Relaxed structures from a DFT study of interstitial H in amorphous Ga-Zn oxide (Ga:Zn = 1:5)

They can include metastable forms and reference structures, such as a clean host or a free molecule. Learned potentials proposed many of the starting structures, and made any amorphous part.

A periodic cell (Ga12HO78Zn60, charge +1), relaxed in r2SCAN:
151
Lattice="12.2873 0 0 0 12.2873 0 0 0 12.2873" pbc="T T T"
Zn 10.176 3.289 0.016
Zn 8.321 0.571 0.099
O 7.139 8.539 0.153
O 9.809 6.991 0.271
Zn 2.225 12.148 0.318
Zn 11.408 0.672 0.402
O 0.988 6.187 0.432
Zn 3.595 9.707 0.464
O 3.671 1.08 0.904
O 8.818 2.275 0.909
O 5.083 10.634 0.906
O 4.171 5.939 1.003
O 12.151 8.913 0.973
Zn 8.778 5.503 1.113
O 1.746 3.374 1.261
Zn 9.194 10.234 1.325
Zn 2.394 5.163 1.393
O 7.696 11.503 1.356
O 10.604 11.513 1.398
O 10.606 4.675 1.528
Zn 1.25 7.684 1.531
Zn 5.61 4.701 1.729
Zn 10.652 7.862 1.773
O 2.801 8.679 1.812
Zn 7.155 7.948 2.01
Zn 12.149 10.523 2.03
O 1.62 11.42 2.044
Zn 4.6 12.065 2.043
Zn 12.192 3.413 2.145
O 7.19 5.906 2.075
O 11.768 1.528 2.208
Zn 3.023 2.333 2.282
Zn 4.049 7.318 2.34
O 8.988 8.72 2.542
Zn 8.707 2.531 2.871
O 4.435 3.555 2.988
Zn 10.423 0.195 3.146
O 5.855 0.829 3.087
O 5.563 8.176 3.11
O 2.537 6.242 3.176
Zn 2.35 9.988 3.21
Ga 7.314 11.972 3.158
Zn 0.834 0.493 3.278
O 7.117 3.457 3.528
O 11.22 7.081 3.485
Zn 10.694 5.159 3.592
O 8.713 0.72 3.671
O 0.364 4.532 3.678
O 3.949 11.005 3.675
O 11.82 11.31 3.825
Ga 5.662 2.453 3.927
O 2.293 1.581 3.959
O 10.059 3.381 3.989
Zn 7.389 5.279 4.002
H 5.509 6.779 4.035
Zn 3.664 4.988 4.148
Zn 0.807 6.516 4.118
Ga 5.185 9.675 4.15
O 6.856 10.488 4.202
Zn 9.523 8.001 4.282
O 1.455 8.905 4.532
O 5.421 5.944 4.583
Zn 1.234 3.182 4.755
O 8.77 6.274 4.805
Zn 3.237 0.163 4.97
Zn 0.373 10.293 5.257
O 5.035 2.068 5.638
Ga 10.447 2.59 5.556
O 2.769 4.129 5.643
O 4.502 8.8 5.647
O 1.187 12.094 5.927
Zn 7.568 10.248 6.002
O 10.258 0.754 6.128
O 12.198 2.668 6.071
O 0.661 6.49 6.06
Zn 2.397 8.345 6.14
O 9.044 8.845 6.076
Zn 4.972 6.974 6.254
O 4.153 11.591 6.501
O 7.381 12.15 6.499
O 8.876 2.902 6.579
Zn 8.258 6.799 6.592
Ga 3.819 2.989 6.693
Ga 11.845 0.104 6.811
Zn 11.326 6.441 6.848
Zn 5.608 0.528 6.853
O 11.562 10.534 6.861
Ga 8.616 1.059 7.013
Zn 1.931 5.362 7.008
O 3.227 6.834 7.165
O 6.518 6.628 7.347
Zn 4.674 9.856 7.326
Ga 10.168 9.499 7.398
Zn 2.373 11.616 7.389
O 2.696 1.803 7.532
O 9.724 5.794 7.612
O 6.642 9.498 7.612
O 2.076 9.632 7.593
Zn 0.852 2.452 7.766
Ga 9.115 4.025 8.044
O 4.365 4.08 8.05
O 11.191 8.093 8.059
Zn 5.95 5 8.384
O 12.043 0.885 8.516
O 1.248 4.237 8.514
Zn 0.481 9.166 8.568
O 5.431 0.978 8.742
O 9.414 10.46 8.776
O 8.46 1.119 8.852
O 10.516 3.294 8.943
Zn 6.222 7.876 8.918
O 7.596 4.233 8.968
Zn 7.5 10.419 8.957
Zn 3.28 7.358 9.052
O 4.467 8.922 9.114
Zn 3.582 1.235 9.245
O 2.549 11.867 9.299
Zn 10.279 6.917 9.354
Zn 10.301 1.505 9.54
Zn 3.019 4.112 9.473
Zn 11.955 4.277 9.701
Ga 6.88 0.772 9.804
Zn 2.974 10.008 9.777
O 8.508 7.438 9.895
Zn 0.745 12.187 9.94
O 1.571 8.324 10.049
O 5.912 6.272 10.061
O 11.994 10.477 10.099
Zn 7.756 5.624 10.336
O 3.063 5.867 10.319
O 11.69 6.105 10.345
Ga 10.2 10.877 10.422
O 7.145 11.324 10.529
O 3.101 2.554 10.665
Zn 1.296 6.547 10.796
O 10.036 0.351 11.113
Zn 4.726 5.687 11.449
O 6.648 1.507 11.469
O 11.904 3.496 11.522
Zn 0.611 9.421 11.502
Ga 8.701 8.142 11.586
O 2.308 10.434 11.611
O 0.768 0.766 11.681
O 8.662 4.572 11.669
O 9.56 9.753 11.696
Zn 1.4 2.636 11.758
Zn 4.655 2.208 11.917
Zn 7.346 3.232 11.955
O 5.545 3.915 12.217
Zn 6.638 10.429 12.183
Zn 11.418 5.654 12.275

A periodic cell (Ga12HO78Zn60, charge +1), relaxed in HSE06:
151
Lattice="12.2873 0 0 0 12.2873 0 0 0 12.2873" pbc="T T T"
Zn 10.155 3.306 0.009
Zn 8.309 0.578 0.106
O 7.154 8.544 0.165
O 9.818 6.996 0.283
Zn 2.242 12.138 0.311
Zn 11.416 0.659 0.388
O 0.99 6.197 0.437
Zn 3.6 9.685 0.455
O 5.063 10.668 0.848
O 3.676 1.083 0.904
O 8.806 2.279 0.913
O 4.178 5.945 1.008
O 12.162 8.906 0.991
Zn 8.778 5.511 1.102
O 1.774 3.376 1.239
Zn 9.185 10.238 1.323
Zn 2.399 5.17 1.38
O 7.69 11.504 1.364
O 10.607 11.504 1.389
O 10.609 4.668 1.515
Zn 1.255 7.681 1.556
Zn 5.608 4.706 1.73
Zn 10.655 7.865 1.79
O 2.811 8.677 1.81
Zn 7.162 7.944 2.02
Zn 12.15 10.528 2.03
O 1.625 11.409 2.035
Zn 4.621 12.067 2.031
Zn 12.221 3.403 2.09
O 7.197 5.904 2.08
O 11.772 1.527 2.187
Zn 3.033 2.333 2.278
Zn 4.047 7.317 2.347
O 8.999 8.724 2.55
Zn 8.696 2.528 2.884
O 4.437 3.556 2.994
Zn 10.43 0.202 3.122
O 5.86 0.83 3.096
O 5.561 8.186 3.112
Zn 0.837 0.49 3.249
O 2.518 6.245 3.166
Zn 2.369 9.991 3.203
Ga 7.316 11.973 3.166
O 7.11 3.458 3.542
O 11.213 7.048 3.49
Zn 10.725 5.119 3.554
O 8.72 0.711 3.663
O 0.379 4.487 3.651
O 3.967 11.005 3.669
O 11.824 11.325 3.82
O 2.294 1.57 3.947
Ga 5.661 2.455 3.929
O 10.046 3.378 4.006
Zn 7.371 5.284 4.009
H 5.497 6.795 4.035
Zn 3.651 4.987 4.14
Zn 0.792 6.452 4.132
Ga 5.193 9.678 4.155
O 6.857 10.493 4.207
Zn 9.51 7.982 4.287
O 1.468 8.942 4.544
O 5.395 5.962 4.572
Zn 1.235 3.156 4.761
O 8.716 6.299 4.833
Zn 3.245 0.159 4.965
Zn 0.367 10.318 5.253
O 5.037 2.081 5.638
Ga 10.443 2.59 5.565
O 2.765 4.125 5.636
O 4.51 8.811 5.65
O 1.179 12.108 5.942
Zn 7.577 10.255 6.006
O 10.256 0.762 6.141
O 12.189 2.671 6.074
O 0.636 6.45 6.055
Zn 2.411 8.375 6.139
O 9.054 8.859 6.085
Zn 4.956 6.977 6.251
O 4.154 11.596 6.504
O 7.383 12.158 6.5
O 8.881 2.902 6.592
Zn 8.242 6.811 6.619
Ga 3.82 2.998 6.687
Ga 11.838 0.106 6.817
Zn 5.607 0.54 6.851
Zn 11.309 6.451 6.853
O 11.557 10.541 6.86
Ga 8.614 1.063 7.014
Zn 1.925 5.358 7.005
O 3.208 6.842 7.159
Zn 4.696 9.864 7.328
O 6.493 6.636 7.354
Ga 10.177 9.504 7.401
Zn 2.373 11.604 7.385
O 2.703 1.816 7.524
O 9.713 5.793 7.624
O 6.651 9.506 7.624
O 2.068 9.631 7.613
Zn 0.857 2.449 7.757
O 4.362 4.09 8.036
Ga 9.112 4.026 8.052
O 11.19 8.095 8.06
Zn 5.947 5.005 8.392
O 12.041 0.883 8.516
O 1.24 4.231 8.52
Zn 0.475 9.162 8.587
O 5.438 0.983 8.74
O 8.457 1.107 8.849
O 9.436 10.457 8.785
Zn 6.191 7.875 8.92
O 10.498 3.296 8.962
O 7.592 4.236 8.963
Zn 3.256 7.367 9.046
Zn 7.53 10.434 8.95
O 4.458 8.923 9.111
Zn 3.585 1.234 9.227
O 2.546 11.873 9.292
Zn 10.289 6.913 9.358
Zn 10.299 1.493 9.526
Zn 3.017 4.11 9.46
Zn 11.948 4.261 9.714
Ga 6.879 0.772 9.803
Zn 2.966 10.014 9.765
O 8.529 7.431 9.92
Zn 0.746 12.182 9.937
O 5.913 6.276 10.07
O 1.566 8.313 10.057
O 11.995 10.473 10.114
Zn 7.755 5.627 10.327
O 3.064 5.863 10.314
O 11.696 6.092 10.348
Ga 10.207 10.875 10.433
O 7.136 11.328 10.52
O 3.111 2.551 10.653
Zn 1.301 6.538 10.802
O 10.039 0.347 11.111
Zn 4.721 5.683 11.449
O 6.65 1.508 11.461
O 11.902 3.472 11.533
Zn 0.623 9.422 11.514
Ga 8.711 8.142 11.6
O 2.319 10.425 11.604
O 0.781 0.753 11.679
Zn 1.41 2.62 11.749
O 8.648 4.575 11.671
O 9.558 9.753 11.697
Zn 4.656 2.207 11.909
Zn 7.338 3.23 11.969
O 5.542 3.914 12.226
Zn 6.641 10.428 12.178
Zn 11.424 5.662 12.276

A periodic cell (Ga12HO78Zn60, charge -1), relaxed in r2SCAN:
151
Lattice="12.2873 0 0 0 12.2873 0 0 0 12.2873" pbc="T T T"
Zn 8.334 0.656 0.136
Zn 11.49 5.615 0.094
O 7.164 8.519 0.165
O 9.78 6.924 0.295
Zn 2.12 12.07 0.35
O 1.031 6.246 0.438
Zn 11.184 0.856 0.611
O 4.867 10.774 0.619
Zn 3.538 9.52 0.697
O 3.542 1.082 0.91
O 9.427 2.067 0.885
O 12.146 8.938 0.957
O 4.268 5.887 1.069
Zn 8.784 5.429 1.202
O 1.659 3.411 1.328
Zn 9.159 10.283 1.345
O 7.628 11.52 1.327
Zn 2.424 5.194 1.354
O 10.563 11.537 1.534
Zn 5.685 4.552 1.648
O 10.572 4.684 1.638
Zn 10.634 7.878 1.738
Zn 1.026 7.576 1.888
Zn 7.141 7.924 2.025
O 2.745 8.447 1.962
Zn 4.535 12.029 1.99
Zn 12.102 10.5 2.064
O 1.593 11.364 2.109
Zn 12.082 3.424 2.221
O 7.248 5.947 2.193
Zn 2.873 2.292 2.321
O 11.778 1.527 2.497
O 9.017 8.724 2.565
Zn 8.814 2.593 2.727
Zn 4.136 7.107 2.672
O 5.491 8.448 2.813
O 4.351 3.433 2.929
O 5.765 0.75 3.091
O 6.994 3.406 3.062
O 11.741 7.046 3.083
Ga 7.29 12 3.139
O 2.501 6.037 3.206
Zn 2.336 9.894 3.227
Zn 10.396 0.145 3.334
Zn 0.819 0.395 3.378
O 8.661 0.802 3.605
Zn 10.685 5.291 3.673
O 3.916 10.992 3.65
Ga 5.633 2.411 3.834
O 0.232 4.367 3.901
O 11.784 11.214 3.925
O 2.29 1.521 4.016
Zn 6.971 5.201 4
O 9.872 3.497 4.116
Ga 5.196 9.692 4.102
Zn 3.613 4.78 4.19
Zn 0.882 6.247 4.25
O 6.861 10.519 4.178
O 5.167 5.901 4.381
Zn 9.469 8.373 4.37
O 1.456 8.955 4.626
Zn 1.193 3.001 4.841
Zn 3.195 0.059 4.971
O 9.745 6.606 5.09
H 7.625 4.826 5.426
Zn 0.398 10.308 5.4
O 5.116 2.193 5.638
Ga 10.39 2.595 5.567
O 4.55 8.794 5.596
O 2.665 4.042 5.732
O 9.164 9.433 5.92
Zn 5.01 6.906 6.008
Zn 7.504 10.416 6.014
O 1.235 12.131 5.95
O 10.184 0.706 6.066
O 0.634 6.5 6.138
Zn 2.379 8.249 6.138
O 12.146 2.394 6.163
Zn 8.239 6.082 6.34
O 7.276 0.022 6.396
Zn 11.093 6.646 6.531
O 4.135 11.611 6.53
Ga 3.837 2.993 6.726
Ga 11.875 0.287 6.773
O 8.988 2.877 6.825
Zn 5.531 0.61 6.888
Ga 8.598 1.03 7.035
Zn 1.889 5.374 7.05
O 3.281 6.785 7.133
O 11.674 10.691 7.05
O 6.527 6.563 7.247
Zn 4.615 9.835 7.279
Ga 10.202 9.666 7.383
O 2.089 9.604 7.542
Zn 2.357 11.577 7.452
O 2.739 1.778 7.579
O 6.616 9.521 7.568
O 9.655 5.631 7.737
Zn 0.929 2.441 7.855
O 11.129 8.141 7.924
O 4.359 4.029 8.136
Ga 9.06 3.954 8.327
Zn 5.885 5.076 8.391
O 1.192 4.229 8.548
Zn 0.468 9.206 8.535
O 12.016 0.963 8.573
Zn 6.143 7.875 8.734
O 5.404 0.954 8.811
O 9.405 10.434 8.845
O 8.436 1.008 8.861
Zn 3.21 7.404 8.993
Zn 7.52 10.217 9.019
O 4.431 8.95 9.084
O 7.445 4.153 9.191
Zn 10.31 6.92 9.244
Zn 3.555 1.202 9.317
O 2.472 11.853 9.373
O 10.266 3.304 9.541
Zn 2.98 4.136 9.526
Zn 10.271 1.373 9.568
Zn 11.94 4.323 9.747
Ga 6.867 0.597 9.829
O 8.564 7.502 9.898
Zn 3.016 10.02 9.917
O 5.877 6.359 10.03
O 1.572 8.341 9.987
Zn 0.666 12.207 10.045
O 12.01 10.445 10.117
O 3.039 5.91 10.306
Zn 7.731 5.814 10.38
O 11.665 6.16 10.357
Ga 10.225 10.822 10.477
O 7.032 11.169 10.522
O 2.947 2.546 10.674
Zn 1.269 6.621 10.842
O 10.011 0.255 11.126
Zn 7.077 3.363 11.092
O 6.856 1.51 11.417
Zn 4.672 5.793 11.464
Zn 0.622 9.375 11.538
O 11.932 3.66 11.613
Ga 8.743 8.127 11.623
O 8.446 4.586 11.732
O 2.318 10.345 11.72
O 0.611 0.763 11.818
O 9.603 9.721 11.773
Zn 1.286 2.619 11.851
Zn 10.026 3.396 11.897
Zn 4.403 2.328 12.029
O 5.443 3.909 12.023
Zn 6.56 10.367 12.24

A periodic cell (Ga12HO78Zn60, charge -1), relaxed in HSE06:
151
Lattice="12.2873 0 0 0 12.2873 0 0 0 12.2873" pbc="T T T"
Zn 8.316 0.656 0.14
Zn 11.495 5.644 0.067
O 7.177 8.534 0.168
O 9.788 6.942 0.297
Zn 2.136 12.066 0.342
O 1.037 6.243 0.421
Zn 11.191 0.823 0.595
Zn 3.527 9.51 0.682
O 4.871 10.749 0.66
O 3.554 1.079 0.91
O 9.393 2.022 0.957
O 12.152 8.934 0.961
O 4.267 5.885 1.065
Zn 8.768 5.472 1.182
O 1.667 3.408 1.312
Zn 2.422 5.194 1.349
Zn 9.144 10.284 1.335
O 7.62 11.519 1.34
O 10.565 11.516 1.525
O 10.563 4.663 1.594
Zn 5.675 4.55 1.65
Zn 10.637 7.891 1.749
Zn 1.03 7.563 1.874
Zn 7.128 7.928 2.021
O 2.744 8.446 1.963
Zn 4.534 12.026 2.002
Zn 12.111 10.503 2.059
O 1.604 11.352 2.1
Zn 12.104 3.414 2.221
O 7.239 5.947 2.192
Zn 2.872 2.287 2.313
O 11.788 1.516 2.465
O 9.02 8.73 2.565
Zn 4.129 7.104 2.663
Zn 8.775 2.562 2.791
O 5.492 8.435 2.845
O 4.346 3.427 2.928
O 5.767 0.748 3.103
O 6.976 3.401 3.088
O 11.741 7.006 3.057
O 2.489 6.035 3.197
Zn 2.345 9.886 3.229
Ga 7.282 11.99 3.15
Zn 10.402 0.152 3.296
Zn 0.822 0.39 3.354
O 8.661 0.762 3.642
Zn 10.689 5.273 3.665
O 3.915 10.989 3.668
Ga 5.616 2.406 3.84
O 0.232 4.346 3.89
O 11.789 11.227 3.915
O 2.283 1.515 4.008
Zn 6.947 5.203 4.002
O 9.889 3.482 4.117
Ga 5.19 9.689 4.113
Zn 3.601 4.78 4.18
Zn 0.871 6.229 4.246
O 6.848 10.518 4.192
O 5.15 5.896 4.39
Zn 9.447 8.389 4.377
O 1.457 8.972 4.641
Zn 1.19 2.991 4.855
Zn 3.187 0.057 4.982
O 9.725 6.619 5.071
H 7.633 4.825 5.424
Zn 0.391 10.331 5.391
O 5.1 2.198 5.638
Ga 10.383 2.59 5.581
O 4.548 8.8 5.612
O 2.66 4.043 5.726
O 9.17 9.451 5.926
Zn 4.989 6.899 6.015
Zn 7.506 10.423 6.023
O 1.234 12.138 5.962
O 10.186 0.718 6.102
O 0.593 6.463 6.124
Zn 2.412 8.298 6.144
O 12.137 2.395 6.167
Zn 8.223 6.099 6.334
O 7.273 0.018 6.429
Zn 11.064 6.647 6.52
O 4.136 11.614 6.546
Ga 3.829 3.006 6.725
Ga 11.877 0.289 6.788
O 8.937 2.882 6.779
Zn 5.526 0.625 6.892
Ga 8.591 1.038 7.042
Zn 1.865 5.378 7.039
O 11.675 10.695 7.047
O 3.254 6.792 7.127
O 6.509 6.562 7.245
Zn 4.649 9.846 7.293
Ga 10.208 9.678 7.383
Zn 2.358 11.575 7.456
O 2.736 1.798 7.578
O 6.634 9.517 7.588
O 2.091 9.609 7.578
O 9.633 5.651 7.722
Zn 0.918 2.449 7.861
O 11.123 8.15 7.914
O 4.368 4.039 8.123
Ga 9.06 3.958 8.277
Zn 5.903 5.066 8.402
Zn 0.459 9.197 8.543
O 12.035 0.949 8.576
O 1.198 4.234 8.554
Zn 6.141 7.863 8.736
O 5.409 0.979 8.814
O 8.44 1.011 8.864
O 9.422 10.44 8.85
Zn 3.208 7.404 8.986
Zn 7.544 10.24 9.023
O 4.439 8.938 9.085
O 7.472 4.152 9.187
Zn 10.315 6.926 9.23
Zn 3.554 1.21 9.303
O 10.334 3.293 9.368
O 2.484 11.859 9.374
Zn 2.983 4.135 9.508
Zn 10.276 1.403 9.578
Zn 11.918 4.328 9.742
Ga 6.869 0.613 9.823
O 8.583 7.498 9.915
Zn 2.999 10.013 9.886
O 5.905 6.348 10.039
O 1.568 8.332 9.991
Zn 0.677 12.201 10.039
O 12.012 10.445 10.126
O 3.058 5.906 10.299
O 11.673 6.165 10.346
Zn 7.763 5.802 10.366
Ga 10.237 10.835 10.479
O 7.007 11.186 10.512
O 2.956 2.552 10.673
Zn 1.286 6.602 10.824
O 10.021 0.267 11.123
Zn 7.099 3.368 11.103
O 6.862 1.516 11.409
Zn 4.684 5.782 11.46
Zn 0.631 9.375 11.539
O 11.906 3.639 11.596
Ga 8.75 8.14 11.625
O 8.478 4.575 11.731
O 2.329 10.339 11.705
O 0.626 0.754 11.813
Zn 1.277 2.615 11.841
O 9.595 9.737 11.761
Zn 4.407 2.328 12.018
O 5.459 3.905 12.032
Zn 10.056 3.422 12.128
Zn 6.549 10.38 12.233

A periodic cell (Ga12O78Zn60), relaxed in r2SCAN:
150
Lattice="12.2873 0 0 0 12.2873 0 0 0 12.2873" pbc="T T T"
Zn 11.504 5.665 0.06
Zn 8.318 0.694 0.157
O 7.176 8.519 0.154
O 9.794 6.951 0.334
Zn 2.16 12.149 0.354
O 1.052 6.252 0.468
Zn 11.216 0.841 0.591
Zn 3.453 9.587 0.623
O 4.963 10.59 0.848
O 3.674 1.063 0.889
O 9.427 2.05 0.955
O 4.224 5.987 0.998
O 12.128 8.949 0.954
Zn 8.808 5.423 1.171
O 1.822 3.389 1.262
Zn 9.175 10.313 1.34
O 7.645 11.545 1.34
Zn 2.431 5.209 1.4
O 10.618 4.631 1.54
Zn 5.613 4.671 1.547
O 10.61 11.525 1.518
Zn 10.617 7.91 1.801
Zn 0.984 7.605 1.871
O 2.68 8.522 1.936
Zn 7.122 7.913 1.983
Zn 12.176 10.534 2.038
Zn 4.597 12.019 2.024
Zn 12.254 3.352 2.098
O 7.205 5.874 2.107
O 1.667 11.394 2.101
Zn 3.062 2.328 2.293
O 11.848 1.505 2.462
Zn 4.066 7.257 2.502
O 8.979 8.738 2.556
Zn 8.945 2.553 2.824
O 4.563 3.508 2.894
O 5.825 0.782 3.111
O 11.729 6.99 3.103
O 5.578 8.233 3.053
Ga 7.334 12.004 3.165
Zn 10.468 0.119 3.323
O 2.685 6.072 3.271
Zn 2.364 9.944 3.264
Zn 0.904 0.421 3.404
O 7.269 3.346 3.5
Zn 10.904 5.194 3.501
O 8.743 0.745 3.651
O 0.458 4.365 3.698
O 3.981 10.971 3.687
Ga 5.754 2.428 3.912
Zn 6.992 5.186 3.914
O 11.863 11.216 3.901
O 2.409 1.554 3.967
O 10.037 3.567 4.125
Ga 5.241 9.663 4.143
Zn 3.807 4.829 4.233
Zn 1.002 6.26 4.233
O 6.897 10.504 4.194
Zn 9.26 8.451 4.392
O 1.484 8.95 4.637
Zn 1.281 3.035 4.807
O 5.469 5.528 4.928
Zn 3.362 0.158 4.954
O 9.414 6.685 5.169
Zn 0.437 10.335 5.4
O 5.046 2.135 5.629
Ga 10.462 2.675 5.615
O 2.718 4.101 5.709
O 4.574 8.799 5.661
O 1.242 12.189 5.912
O 9.134 9.492 5.967
O 10.235 0.8 6.116
O 12.225 2.499 6.144
O 0.486 6.339 6.059
Zn 4.997 6.926 6.114
Zn 2.501 8.388 6.138
Zn 7.5 10.505 6.063
O 7.302 0.108 6.378
Zn 10.984 6.622 6.441
O 4.18 11.635 6.538
Zn 8.21 6.527 6.621
Ga 3.853 3.047 6.728
Ga 11.908 0.308 6.789
O 8.962 2.973 6.759
Zn 5.559 0.652 6.925
Ga 8.618 1.119 7.031
Zn 1.836 5.397 7.022
O 11.701 10.714 7.041
O 3.211 6.827 7.119
Zn 4.662 9.897 7.331
O 6.523 6.643 7.377
Ga 10.223 9.705 7.392
Zn 2.383 11.681 7.41
O 2.761 1.816 7.571
O 6.636 9.572 7.62
O 2.122 9.683 7.576
O 9.656 5.714 7.776
Zn 0.948 2.481 7.855
O 11.148 8.163 7.874
O 4.394 4.062 8.143
Ga 9.088 4.005 8.291
Zn 5.908 5.09 8.456
Zn 0.469 9.24 8.51
O 12.05 0.991 8.571
O 1.234 4.263 8.56
O 5.431 0.986 8.83
O 9.435 10.491 8.85
O 8.452 1.081 8.863
Zn 6.134 7.949 8.871
Zn 3.173 7.439 8.975
O 4.426 8.963 9.106
Zn 7.564 10.267 9.056
O 7.49 4.182 9.193
Zn 10.389 6.975 9.247
Zn 3.579 1.239 9.305
O 2.488 11.906 9.341
O 10.356 3.335 9.404
Zn 3.008 4.16 9.522
Zn 10.302 1.433 9.578
Zn 11.97 4.352 9.744
Ga 6.898 0.649 9.838
Zn 2.961 10.058 9.835
O 8.625 7.534 9.906
O 1.558 8.371 9.987
Zn 0.693 12.238 10.034
O 5.953 6.388 10.078
O 12.017 10.483 10.113
O 3.056 5.948 10.282
Zn 7.821 5.831 10.374
O 11.708 6.19 10.381
Ga 10.242 10.874 10.487
O 7.056 11.226 10.554
O 3.041 2.57 10.674
Zn 1.311 6.646 10.867
O 10.018 0.31 11.133
Zn 7.135 3.403 11.09
O 6.809 1.556 11.44
Zn 4.679 5.833 11.416
Zn 0.61 9.413 11.529
O 11.99 3.647 11.597
Ga 8.775 8.151 11.633
O 8.544 4.573 11.705
O 2.304 10.428 11.667
O 0.648 0.792 11.806
Zn 1.371 2.634 11.785
O 9.601 9.761 11.767
Zn 4.558 2.281 11.969
O 5.479 3.964 11.993
Zn 10.122 3.397 12.056
Zn 6.584 10.39 12.243

A periodic cell (Ga12HO78Zn60, charge +1), relaxed in r2SCAN:
151
Lattice="12.2873 0 0 0 12.2873 0 0 0 12.2873" pbc="T T T"
Zn 10.182 3.296 0.008
Zn 8.356 0.635 0.145
Zn 11.423 5.882 0.065
O 7.175 8.597 0.093
Zn 2.343 11.99 0.347
Zn 11.484 0.614 0.378
O 1.024 6.259 0.424
O 9.8 7.035 0.366
O 5.008 10.871 0.585
Zn 3.775 9.537 0.668
O 3.656 1.09 0.889
O 8.776 2.358 0.977
O 1.732 3.399 1.118
Zn 8.776 5.487 1.094
O 4.188 6.029 1.058
O 12.277 8.794 1.142
Zn 2.445 5.172 1.282
Zn 9.226 10.261 1.306
O 10.711 4.653 1.44
O 7.722 11.518 1.367
O 10.682 11.471 1.423
Zn 5.531 4.695 1.687
Zn 1.479 7.632 1.719
Zn 10.691 7.888 1.889
Zn 7.224 7.966 1.923
O 7.172 5.899 2.007
Zn 4.685 12.108 1.988
Zn 12.277 3.367 2.075
O 3.072 8.577 2.065
Zn 12.181 10.457 2.126
O 1.65 11.348 2.084
O 11.811 1.511 2.171
Zn 2.952 2.315 2.216
O 9.04 8.778 2.563
Zn 4.285 7.154 2.759
Zn 8.596 2.595 2.927
O 4.372 3.509 2.93
O 5.929 0.898 3.018
Zn 10.454 0.23 3.107
O 2.34 6.191 3.104
O 5.771 8.395 3.07
Ga 7.371 12.03 3.158
Zn 0.86 0.445 3.258
Zn 2.441 9.994 3.276
Zn 10.736 5.002 3.501
O 10.98 6.926 3.649
O 4.029 11.098 3.648
O 8.764 0.774 3.688
O 7.052 3.519 3.691
O 0.342 4.371 3.713
O 2.291 1.565 3.918
Ga 5.594 2.46 3.929
Zn 6.87 5.392 3.947
O 11.818 11.348 3.881
O 9.988 3.37 4.052
Zn 3.442 4.855 4.117
Zn 0.715 6.343 4.161
Ga 5.254 9.773 4.159
Zn 9.49 8.117 4.337
O 6.899 10.656 4.322
O 5.018 5.958 4.357
H 7.118 7.579 4.438
O 1.398 8.935 4.504
O 7.825 6.961 4.726
Zn 1.168 2.997 4.803
Zn 3.275 0.195 5.004
Zn 0.422 10.355 5.317
O 4.941 1.984 5.62
Ga 10.345 2.469 5.572
O 4.492 8.838 5.578
O 2.643 4.031 5.676
Zn 4.881 6.931 6.029
O 1.272 12.114 5.955
O 12.139 2.362 6.082
O 0.607 6.451 6.065
Zn 2.343 8.313 6.069
O 9.111 8.915 6.135
Zn 7.594 10.297 6.069
O 10.173 0.669 6.233
O 4.193 11.582 6.536
O 8.785 2.848 6.573
Ga 3.781 2.959 6.715
Ga 11.904 0.242 6.801
Zn 11.239 6.531 6.774
Zn 8.085 7.118 6.763
Zn 5.6 0.537 6.948
O 11.649 10.626 6.943
O 7.399 12.06 6.945
Zn 1.907 5.352 7.019
O 3.179 6.832 7.095
Ga 8.649 1.064 7.245
O 9.563 5.907 7.344
O 6.322 6.65 7.306
Zn 4.654 9.802 7.294
Ga 10.248 9.599 7.448
Zn 2.41 11.552 7.434
O 2.076 9.593 7.513
O 2.687 1.775 7.589
O 6.667 9.409 7.616
Zn 0.86 2.48 7.826
Ga 9.072 4.118 7.911
O 4.338 4.091 8.026
O 11.226 8.126 8.057
Zn 5.906 5.036 8.375
O 1.254 4.253 8.54
O 12.083 0.926 8.578
Zn 0.53 9.232 8.585
O 10.556 3.424 8.694
O 5.456 1.075 8.812
O 9.435 10.517 8.804
Zn 7.49 10.574 8.823
O 7.595 4.324 8.896
Zn 6.101 7.88 8.914
Zn 3.184 7.402 8.959
O 8.536 1.309 9.052
O 4.423 8.938 9.094
Zn 3.583 1.193 9.283
Zn 10.394 6.972 9.371
O 2.592 11.789 9.362
Zn 3.041 4.123 9.493
Zn 10.453 1.731 9.699
Zn 11.928 4.281 9.696
Ga 6.915 0.844 9.871
O 8.632 7.399 9.908
Zn 0.762 12.15 9.936
O 1.565 8.315 10.027
Zn 3.065 9.99 9.976
O 5.957 6.313 10.092
O 12.017 10.448 10.173
Zn 7.788 5.636 10.312
O 3.108 5.901 10.289
O 11.71 6.065 10.408
Ga 10.217 10.931 10.446
O 7.205 11.37 10.48
O 3.092 2.548 10.651
Zn 1.352 6.554 10.811
O 10.066 0.381 11.18
O 11.735 2.994 11.213
Zn 4.737 5.782 11.474
O 6.646 1.525 11.553
Ga 8.751 8.169 11.566
Zn 0.634 9.372 11.59
O 0.882 0.606 11.723
Zn 1.374 2.502 11.679
O 8.683 4.573 11.652
O 9.649 9.748 11.71
O 2.396 10.213 11.787
Zn 4.646 2.209 11.911
Zn 7.326 3.273 12.002
Zn 6.671 10.483 12.123
O 5.51 3.947 12.174
